Relaxed structures: In0.9375Ga0.0625As/GaAs0.125Sb0.875 on AlAs0.25Sb0.75(001)

Each layer is strained to the substrate's lattice, and an alloy is one quasirandom cell.

A superlattice of the two layers (As28Ga25In23Sb20), relaxed in r2SCAN:
96
Lattice="8.5419 0 0 0 8.5419 0 0 0 36.4394" pbc="T T T"
In 4.235 4.172 0.65
In 4.263 0.09 0.695
In 0.003 0.015 0.802
In 0.034 4.254 0.751
As 6.379 4.246 2.205
As 2.162 0.035 2.292
As 6.375 0.026 2.266
As 2.163 4.233 2.283
In 6.379 6.391 3.748
In 6.403 2.152 3.808
In 2.161 6.404 3.776
In 2.139 2.135 3.877
As 4.279 6.402 5.323
As 8.532 6.402 5.272
As 4.301 2.14 5.385
As 8.512 2.14 5.374
In 4.297 4.297 6.89
In 8.515 4.308 6.869
In 4.299 8.516 6.883
In 8.514 8.505 6.863
As 2.13 4.276 8.368
As 2.13 8.538 8.367
As 6.411 4.375 8.462
As 6.412 8.438 8.461
In 2.134 2.139 9.894
In 6.408 2.136 9.889
In 2.135 6.405 9.897
Ga 6.408 6.406 9.891
As 4.377 6.402 11.322
As 8.437 6.402 11.322
As 4.276 2.141 11.419
As 8.537 2.142 11.417
In 4.311 4.301 12.922
In 8.503 4.299 12.917
In 4.297 8.514 12.902
In 8.517 8.517 12.895
As 2.132 4.302 14.405
As 2.132 8.512 14.4
As 6.412 4.282 14.517
As 6.412 8.533 14.461
In 2.137 2.135 15.903
In 6.409 2.109 16.009
In 2.121 6.408 15.975
In 6.421 6.437 16.041
As 0.042 2.117 17.51
As 4.234 2.117 17.503
As 4.243 6.429 17.531
As 0.03 6.427 17.588
Ga 0.018 4.239 18.84
Ga 4.258 4.268 18.793
Ga 0.103 0.036 18.918
Ga 4.176 0.007 18.876
As 2.162 0.028 20.349
Sb 6.389 0.025 20.338
Sb 6.387 4.241 20.334
Sb 2.16 4.255 20.356
Ga 2.148 6.509 21.748
Ga 2.226 2.047 21.84
Ga 6.404 6.406 21.814
Ga 6.305 2.128 21.914
Sb 0.009 2.118 23.325
As 4.253 2.115 23.325
Sb 0.018 6.424 23.313
Sb 4.261 6.42 23.319
Ga 4.271 0.092 24.78
Ga 4.257 4.171 24.759
Ga 0.012 4.27 24.837
Ga 8.54 0 24.864
Sb 2.152 4.254 26.35
Sb 2.153 0.013 26.354
Sb 6.388 0.017 26.356
Sb 6.39 4.253 26.356
Ga 2.136 2.135 27.896
Ga 6.408 2.118 27.924
Ga 2.151 6.402 27.876
Ga 6.388 6.422 27.895
Sb 0.019 2.119 29.443
Sb 4.255 2.12 29.442
Sb 0.014 6.424 29.439
Sb 4.255 6.423 29.441
Ga 4.27 4.273 30.939
Ga 0.097 0.015 31.038
Ga 4.176 -0.001 31.014
Ga 0 4.259 30.956
As 2.154 0.018 32.47
Sb 6.391 0.011 32.477
Sb 2.149 4.263 32.473
Sb 6.391 4.252 32.485
Ga 2.138 6.51 33.887
Ga 2.22 2.045 33.959
Ga 6.413 6.409 33.983
Ga 6.299 2.122 34.054
Sb 0.014 2.11 35.44
As 4.237 2.108 35.434
Sb 4.247 6.425 35.45
Sb 0.031 6.43 35.464
